Relaxed surfaces of W (Im-3m)

Miller indices refer to the conventional cell with roughly a = 3.2 Å. A slab's termination, or an adsorbate's site, needn't be the most stable one. Unless it was free, the lattice is the bulk crystal's, which may come from another functional.

A (110) slab with F added as an adsorbate (FW24), relaxed in RPBE with the first 12 atoms held:
25
Lattice="3.6913 5.2203 0 -6.4598 2.6102 0 0 0 21.5214" pbc="T T F"
W 0 0 6.193
W -3.691 2.61 6.193
W -0.923 2.61 6.193
W 1.846 2.61 6.193
W -1.846 5.22 6.193
W 0.923 5.22 6.193
W -1.846 1.305 8.375
W 0.923 1.305 8.375
W -2.768 3.915 8.375
W 0 3.915 8.375
W 2.768 3.915 8.375
W -0.923 6.525 8.375
W -6.457 2.61 10.639
W 1.843 2.611 10.639
W -1.845 5.217 10.637
W 0.922 5.223 10.637
W -3.717 2.629 10.658
W -0.897 2.591 10.658
W -1.864 1.297 12.796
W -2.751 3.923 12.796
W 0.011 3.93 12.805
W 2.768 3.915 12.791
W -0.934 6.51 12.805
W 0.923 1.305 13.119
F 0.923 1.305 15.019

A (110) slab with F added as an adsorbate (FW24), relaxed in RPBE with the first 12 atoms held:
25
Lattice="3.6913 5.2203 0 -6.4598 2.6102 0 0 0 21.5214" pbc="T T F"
W 0 0 6.193
W -3.691 2.61 6.193
W -0.923 2.61 6.193
W 1.846 2.61 6.193
W -1.846 5.22 6.193
W 0.923 5.22 6.193
W -1.846 1.305 8.375
W 0.923 1.305 8.375
W -2.768 3.915 8.375
W 0 3.915 8.375
W 2.768 3.915 8.375
W -0.923 6.525 8.375
W -0.923 2.61 10.642
W -1.844 5.221 10.649
W 0.923 5.22 10.622
W 3.689 5.22 10.649
W -3.694 2.621 10.664
W -4.611 5.209 10.664
W -1.845 1.31 12.806
W -0.001 3.911 12.806
W 2.782 3.973 12.794
W -0.936 6.467 12.794
W 0.909 1.347 12.899
W -2.754 3.873 12.899
F -4.153 3.915 14.553
